Relaxed structures from a DFT study of Rh(C2H4)2 adsorbed on Rh(211)

They can include metastable forms and reference structures, such as a clean host or a free molecule. Learned potentials proposed many of the starting structures, and made any amorphous part.

A slab (C4H8Rh73), relaxed in rev-vdW-DF2 with the first 36 atoms held:
85
Lattice="10.4379 0 0 -2.0876 10.227 0 0 0 25" pbc="T T F"
Rh 9.394 0.852 6
Rh 7.307 2.557 6
Rh 5.219 4.261 6
Rh 3.131 5.966 6
Rh 1.044 7.67 6
Rh -1.044 9.375 6
Rh 3.479 0 6.778
Rh 1.392 1.704 6.778
Rh -0.696 3.409 6.778
Rh 7.654 5.114 6.778
Rh 5.567 6.818 6.778
Rh 3.479 8.523 6.778
Rh 5.915 0.852 7.556
Rh 3.827 2.557 7.556
Rh 1.74 4.261 7.556
Rh -0.348 5.966 7.556
Rh 8.002 7.67 7.556
Rh 5.915 9.375 7.556
Rh 0 0 8.334
Rh 8.35 1.704 8.334
Rh 6.263 3.409 8.334
Rh 4.175 5.114 8.334
Rh 2.088 6.818 8.334
Rh 0 8.523 8.334
Rh 2.436 0.852 9.112
Rh 0.348 2.557 9.112
Rh 8.698 4.261 9.112
Rh 6.611 5.966 9.112
Rh 4.523 7.67 9.112
Rh 2.436 9.375 9.112
Rh 6.959 0 9.89
Rh 4.871 1.704 9.89
Rh 2.783 3.409 9.89
Rh 0.696 5.114 9.89
Rh -1.392 6.818 9.89
Rh 6.959 8.523 9.89
Rh 7.303 2.536 10.639
Rh 3.111 5.963 10.637
Rh 9.386 0.833 10.656
Rh 5.208 4.25 10.651
Rh 1.028 7.66 10.655
Rh -1.053 9.364 10.655
Rh 1.374 1.683 11.4
Rh 9.724 3.385 11.399
Rh 7.636 5.09 11.404
Rh 5.548 6.791 11.411
Rh 3.458 8.509 11.406
Rh 1.368 10.209 11.402
Rh 5.903 0.866 12.189
Rh 3.826 2.557 12.172
Rh 1.746 4.253 12.184
Rh -0.334 5.955 12.206
Rh 8.001 7.658 12.185
Rh 5.912 9.372 12.18
Rh 8.344 1.7 13.034
Rh 6.284 3.403 13.003
Rh 4.168 5.115 13.017
Rh 2.097 6.825 13.013
Rh 0.003 8.527 13.044
Rh -2.087 10.222 13.046
Rh 2.43 0.855 13.701
Rh 0.316 2.529 13.691
Rh 8.698 4.251 13.696
Rh 4.506 7.677 13.71
Rh 2.43 9.393 13.706
Rh 6.591 5.945 13.757
Rh 4.846 1.726 14.45
Rh 0.678 5.109 14.444
Rh 9.004 6.775 14.417
Rh 6.919 8.483 14.417
Rh 4.838 10.187 14.417
Rh 2.712 3.383 14.481
Rh 5.104 4.283 15.293
C 2.204 4.416 16.225
H 1.462 5.301 16.178
H 6.784 2.365 16.38
H 3.714 5.962 16.538
H 7.438 4.757 16.584
C 3.546 4.877 16.634
C 6.089 3.08 16.833
H 1.759 3.637 16.86
C 6.468 4.425 16.965
H 5.338 2.645 17.497
H 3.853 4.49 17.615
H 6.029 5.061 17.738

A slab (C4H8Rh73), relaxed in rev-vdW-DF2 with the first 36 atoms held:
85
Lattice="10.4379 0 0 -2.0876 10.227 0 0 0 25" pbc="T T F"
Rh 9.394 0.852 6
Rh 7.307 2.557 6
Rh 5.219 4.261 6
Rh 3.131 5.966 6
Rh 1.044 7.67 6
Rh -1.044 9.375 6
Rh 3.479 0 6.778
Rh 1.392 1.704 6.778
Rh -0.696 3.409 6.778
Rh 7.654 5.114 6.778
Rh 5.567 6.818 6.778
Rh 3.479 8.523 6.778
Rh 5.915 0.852 7.556
Rh 3.827 2.557 7.556
Rh 1.74 4.261 7.556
Rh -0.348 5.966 7.556
Rh 8.002 7.67 7.556
Rh 5.915 9.375 7.556
Rh 0 0 8.334
Rh 8.35 1.704 8.334
Rh 6.263 3.409 8.334
Rh 4.175 5.114 8.334
Rh 2.088 6.818 8.334
Rh 0 8.523 8.334
Rh 2.436 0.852 9.112
Rh 0.348 2.557 9.112
Rh 8.698 4.261 9.112
Rh 6.611 5.966 9.112
Rh 4.523 7.67 9.112
Rh 2.436 9.375 9.112
Rh 6.959 0 9.89
Rh 4.871 1.704 9.89
Rh 2.783 3.409 9.89
Rh 0.696 5.114 9.89
Rh -1.392 6.818 9.89
Rh 6.959 8.523 9.89
Rh 9.381 0.84 10.651
Rh 7.301 2.55 10.651
Rh 5.21 4.246 10.651
Rh 3.115 5.954 10.665
Rh 1.035 7.66 10.652
Rh -1.052 9.356 10.665
Rh 1.374 1.686 11.401
Rh 9.725 3.391 11.398
Rh 7.64 5.093 11.398
Rh 5.552 6.797 11.401
Rh 3.456 8.509 11.419
Rh 1.384 10.202 11.419
Rh 5.907 0.843 12.181
Rh 3.827 2.558 12.181
Rh 1.725 4.268 12.188
Rh -0.354 5.958 12.185
Rh 8.012 7.658 12.187
Rh 5.916 9.375 12.181
Rh 8.35 1.702 13.039
Rh 6.261 3.408 13.039
Rh 4.171 5.109 13.028
Rh 2.117 6.801 13.012
Rh -0.022 8.548 13.012
Rh 8.347 10.222 13.027
Rh 2.412 0.873 13.7
Rh 0.337 2.547 13.688
Rh 8.68 4.238 13.681
Rh 6.603 5.953 13.688
Rh 4.548 7.652 13.7
Rh 2.432 9.37 13.922
Rh 4.823 1.712 14.414
Rh 2.74 3.391 14.418
Rh 6.949 8.477 14.417
Rh 4.888 10.181 14.414
Rh 0.645 5.056 14.55
Rh 9 6.756 14.55
Rh 0.975 7.587 15.143
C 2.701 9.704 16.033
H 4.454 0.509 16.286
H 3.779 9.579 16.288
C -0.14 5.059 16.529
C 9.155 5.984 16.527
H -0.393 3.995 16.642
H 8.167 5.514 16.637
C 1.848 8.664 16.64
H 0.717 5.35 17.153
H -1.179 6.883 17.151
H 2.389 7.875 17.19
H 0.963 9.041 17.182

A slab (C4H8Rh73), relaxed in rev-vdW-DF2 with the first 36 atoms held:
85
Lattice="10.4379 0 0 -2.0876 10.227 0 0 0 25" pbc="T T F"
Rh 9.394 0.852 6
Rh 7.307 2.557 6
Rh 5.219 4.261 6
Rh 3.131 5.966 6
Rh 1.044 7.67 6
Rh -1.044 9.375 6
Rh 3.479 0 6.778
Rh 1.392 1.704 6.778
Rh -0.696 3.409 6.778
Rh 7.654 5.114 6.778
Rh 5.567 6.818 6.778
Rh 3.479 8.523 6.778
Rh 5.915 0.852 7.556
Rh 3.827 2.557 7.556
Rh 1.74 4.261 7.556
Rh -0.348 5.966 7.556
Rh 8.002 7.67 7.556
Rh 5.915 9.375 7.556
Rh 0 0 8.334
Rh 8.35 1.704 8.334
Rh 6.263 3.409 8.334
Rh 4.175 5.114 8.334
Rh 2.088 6.818 8.334
Rh 0 8.523 8.334
Rh 2.436 0.852 9.112
Rh 0.348 2.557 9.112
Rh 8.698 4.261 9.112
Rh 6.611 5.966 9.112
Rh 4.523 7.67 9.112
Rh 2.436 9.375 9.112
Rh 6.959 0 9.89
Rh 4.871 1.704 9.89
Rh 2.783 3.409 9.89
Rh 0.696 5.114 9.89
Rh -1.392 6.818 9.89
Rh 6.959 8.523 9.89
Rh 5.215 4.242 10.642
Rh 1.025 7.661 10.641
Rh 9.388 0.844 10.652
Rh 7.3 2.541 10.655
Rh 3.113 5.952 10.659
Rh -1.058 9.364 10.655
Rh 1.375 1.681 11.4
Rh 9.728 3.386 11.4
Rh 7.637 5.09 11.398
Rh 5.541 6.792 11.405
Rh 3.461 8.493 11.401
Rh 1.373 10.204 11.398
Rh 5.912 0.852 12.174
Rh 3.825 2.565 12.184
Rh 1.746 4.241 12.199
Rh -0.341 5.957 12.179
Rh 7.999 7.671 12.174
Rh 5.915 9.37 12.173
Rh 10.434 0.001 13.047
Rh 8.348 1.703 13.044
Rh 6.252 3.412 13.027
Rh 4.18 5.122 13.031
Rh 2.078 6.84 13.047
Rh -0.005 8.517 13.027
Rh 2.429 0.839 13.697
Rh 0.336 2.548 13.699
Rh 8.683 4.247 13.696
Rh 6.619 5.952 13.7
Rh 4.52 7.654 13.743
Rh 2.42 9.374 13.694
Rh 4.857 1.635 14.409
Rh 0.646 5.088 14.436
Rh 9.008 6.774 14.409
Rh 6.925 8.476 14.415
Rh 4.844 10.183 14.407
Rh 2.753 3.373 14.474
Rh 3.068 5.961 15.291
H 4.058 3.225 16.001
H 2.251 8.5 16.024
H 5.491 5.188 16.218
C 3.581 4.164 16.465
H 0.717 6.648 16.613
C 2.638 7.648 16.598
C 4.502 5.229 16.688
C 1.769 6.593 16.922
H 2.829 3.934 17.225
H 3.521 7.869 17.202
H 4.46 5.784 17.631
H 1.959 5.956 17.79

A slab (C4H8Rh73), relaxed in rev-vdW-DF2 with the first 36 atoms held:
85
Lattice="10.4379 0 0 -2.0876 10.227 0 0 0 25" pbc="T T F"
Rh 9.394 0.852 6
Rh 7.307 2.557 6
Rh 5.219 4.261 6
Rh 3.131 5.966 6
Rh 1.044 7.67 6
Rh -1.044 9.375 6
Rh 3.479 0 6.778
Rh 1.392 1.704 6.778
Rh -0.696 3.409 6.778
Rh 7.654 5.114 6.778
Rh 5.567 6.818 6.778
Rh 3.479 8.523 6.778
Rh 5.915 0.852 7.556
Rh 3.827 2.557 7.556
Rh 1.74 4.261 7.556
Rh -0.348 5.966 7.556
Rh 8.002 7.67 7.556
Rh 5.915 9.375 7.556
Rh 0 0 8.334
Rh 8.35 1.704 8.334
Rh 6.263 3.409 8.334
Rh 4.175 5.114 8.334
Rh 2.088 6.818 8.334
Rh 0 8.523 8.334
Rh 2.436 0.852 9.112
Rh 0.348 2.557 9.112
Rh 8.698 4.261 9.112
Rh 6.611 5.966 9.112
Rh 4.523 7.67 9.112
Rh 2.436 9.375 9.112
Rh 6.959 0 9.89
Rh 4.871 1.704 9.89
Rh 2.783 3.409 9.89
Rh 0.696 5.114 9.89
Rh -1.392 6.818 9.89
Rh 6.959 8.523 9.89
Rh 9.381 0.84 10.657
Rh 7.301 2.549 10.653
Rh 5.211 4.246 10.652
Rh 3.119 5.952 10.654
Rh 1.032 7.657 10.653
Rh -1.054 9.36 10.652
Rh 1.373 1.685 11.4
Rh 9.72 3.389 11.399
Rh 7.638 5.091 11.399
Rh 5.55 6.798 11.397
Rh 3.45 8.509 11.416
Rh 1.383 10.198 11.423
Rh 5.91 0.848 12.176
Rh 3.832 2.552 12.172
Rh 1.724 4.266 12.189
Rh -0.355 5.961 12.185
Rh 8.014 7.658 12.193
Rh 5.909 9.383 12.182
Rh 8.351 1.7 13.049
Rh 6.267 3.409 13.043
Rh 4.179 5.107 13.029
Rh 2.117 6.803 12.998
Rh -0.01 8.552 13.013
Rh 8.348 10.223 13.028
Rh 2.414 0.856 13.698
Rh 0.34 2.553 13.694
Rh 8.692 4.249 13.695
Rh 6.602 5.951 13.69
Rh 4.536 7.645 13.686
Rh 2.41 9.34 13.91
Rh 4.819 1.708 14.403
Rh 2.758 3.359 14.408
Rh 6.917 8.482 14.411
Rh 4.859 10.177 14.426
Rh 0.724 5.048 14.474
Rh 8.974 6.834 14.48
Rh 1.002 7.539 15.243
C 2.837 9.587 15.99
H 3.965 9.648 16.149
H 4.463 0.303 16.34
H 0.267 4.87 16.491
H 8.861 6.463 16.471
C 0.529 5.939 16.706
C -0.548 6.878 16.667
C 2.291 8.392 16.658
H 3.035 7.604 16.848
H -0.588 7.74 17.338
H 1.34 6.018 17.433
H 1.664 8.596 17.54

A slab (C4H8Rh73), relaxed in rev-vdW-DF2 with the first 36 atoms held:
85
Lattice="10.4379 0 0 -2.0876 10.227 0 0 0 25" pbc="T T F"
Rh 9.394 0.852 6
Rh 7.307 2.557 6
Rh 5.219 4.261 6
Rh 3.131 5.966 6
Rh 1.044 7.67 6
Rh -1.044 9.375 6
Rh 3.479 0 6.778
Rh 1.392 1.704 6.778
Rh -0.696 3.409 6.778
Rh 7.654 5.114 6.778
Rh 5.567 6.818 6.778
Rh 3.479 8.523 6.778
Rh 5.915 0.852 7.556
Rh 3.827 2.557 7.556
Rh 1.74 4.261 7.556
Rh -0.348 5.966 7.556
Rh 8.002 7.67 7.556
Rh 5.915 9.375 7.556
Rh 0 0 8.334
Rh 8.35 1.704 8.334
Rh 6.263 3.409 8.334
Rh 4.175 5.114 8.334
Rh 2.088 6.818 8.334
Rh 0 8.523 8.334
Rh 2.436 0.852 9.112
Rh 0.348 2.557 9.112
Rh 8.698 4.261 9.112
Rh 6.611 5.966 9.112
Rh 4.523 7.67 9.112
Rh 2.436 9.375 9.112
Rh 6.959 0 9.89
Rh 4.871 1.704 9.89
Rh 2.783 3.409 9.89
Rh 0.696 5.114 9.89
Rh -1.392 6.818 9.89
Rh 6.959 8.523 9.89
Rh 3.133 5.945 10.637
Rh -1.064 9.368 10.639
Rh 9.377 0.841 10.656
Rh 7.298 2.546 10.655
Rh 5.212 4.243 10.655
Rh 1.035 7.657 10.651
Rh 1.372 1.682 11.399
Rh 9.725 3.388 11.4
Rh 7.642 5.087 11.402
Rh 5.558 6.795 11.406
Rh 3.457 8.498 11.411
Rh 1.373 10.205 11.404
Rh 5.903 0.849 12.185
Rh 3.813 2.569 12.206
Rh 1.73 4.265 12.184
Rh -0.348 5.965 12.171
Rh 8.018 7.662 12.189
Rh 5.913 9.371 12.18
Rh 8.345 1.704 13.046
Rh 6.267 3.413 13.044
Rh 4.18 5.124 13.014
Rh 2.09 6.811 13.016
Rh -0.01 8.542 13.003
Rh 8.347 10.22 13.034
Rh 2.425 0.85 13.695
Rh 0.327 2.52 13.691
Rh 8.703 4.257 13.701
Rh 6.63 5.964 13.706
Rh 4.533 7.654 13.71
Rh 2.42 9.351 13.756
Rh 4.838 1.654 14.417
Rh 2.782 3.39 14.444
Rh -1.366 6.798 14.449
Rh 6.927 8.482 14.417
Rh 4.84 10.181 14.417
Rh 0.684 5.041 14.481
Rh 1.091 7.564 15.294
H 2.798 4.195 16.187
C 1.78 4.737 16.233
H -1.078 8.926 16.341
H 2.975 6.529 16.584
H 1.181 9.945 16.584
C 1.946 6.142 16.65
C -0.272 8.354 16.813
H 1.102 4.135 16.855
C 0.996 8.937 16.965
H -0.596 7.547 17.476
H 1.475 6.361 17.619
H 1.68 8.602 17.75

A slab (C4H8Rh73), relaxed in rev-vdW-DF2 with the first 36 atoms held:
85
Lattice="10.4379 0 0 -2.0876 10.227 0 0 0 25" pbc="T T F"
Rh 9.394 0.852 6
Rh 7.307 2.557 6
Rh 5.219 4.261 6
Rh 3.131 5.966 6
Rh 1.044 7.67 6
Rh -1.044 9.375 6
Rh 3.479 0 6.778
Rh 1.392 1.704 6.778
Rh -0.696 3.409 6.778
Rh 7.654 5.114 6.778
Rh 5.567 6.818 6.778
Rh 3.479 8.523 6.778
Rh 5.915 0.852 7.556
Rh 3.827 2.557 7.556
Rh 1.74 4.261 7.556
Rh -0.348 5.966 7.556
Rh 8.002 7.67 7.556
Rh 5.915 9.375 7.556
Rh 0 0 8.334
Rh 8.35 1.704 8.334
Rh 6.263 3.409 8.334
Rh 4.175 5.114 8.334
Rh 2.088 6.818 8.334
Rh 0 8.523 8.334
Rh 2.436 0.852 9.112
Rh 0.348 2.557 9.112
Rh 8.698 4.261 9.112
Rh 6.611 5.966 9.112
Rh 4.523 7.67 9.112
Rh 2.436 9.375 9.112
Rh 6.959 0 9.89
Rh 4.871 1.704 9.89
Rh 2.783 3.409 9.89
Rh 0.696 5.114 9.89
Rh -1.392 6.818 9.89
Rh 6.959 8.523 9.89
Rh -1.045 9.355 10.636
Rh 9.381 0.834 10.654
Rh 7.293 2.539 10.66
Rh 5.204 4.251 10.653
Rh 3.124 5.959 10.653
Rh 1.034 7.652 10.656
Rh 1.368 1.681 11.405
Rh 9.725 3.391 11.394
Rh 7.631 5.096 11.4
Rh 5.55 6.799 11.401
Rh 3.468 8.499 11.4
Rh 1.377 10.205 11.405
Rh 5.917 0.842 12.181
Rh 3.82 2.561 12.176
Rh 1.729 4.262 12.178
Rh -0.365 5.981 12.201
Rh 8 7.677 12.185
Rh 5.931 9.35 12.215
Rh 8.34 1.736 13.016
Rh 6.252 3.409 13.031
Rh 4.167 5.117 13.048
Rh 2.086 6.827 13.041
Rh -0.01 8.537 13.016
Rh -2.077 10.225 13.025
Rh 2.437 0.842 13.713
Rh 0.337 2.547 13.743
Rh 8.684 4.258 13.69
Rh 6.588 5.947 13.686
Rh 4.506 7.666 13.705
Rh 2.433 9.371 13.698
Rh 4.829 1.668 14.412
Rh 2.744 3.364 14.414
Rh 0.661 5.071 14.409
Rh 9.055 6.758 14.448
Rh 4.829 10.21 14.44
Rh 6.935 8.495 14.558
Rh 9.312 0.869 15.201
H 7.23 2.325 16.313
C 7.786 7.409 16.254
H 8.894 7.154 16.356
H 9.573 3.142 16.637
H 7.135 6.595 16.584
C 7.439 8.751 16.622
C 7.984 1.661 16.747
H 8.261 9.458 16.806
C 9.302 2.123 16.926
H 6.546 8.906 17.232
H 7.59 0.852 17.368
H 9.959 1.663 17.672
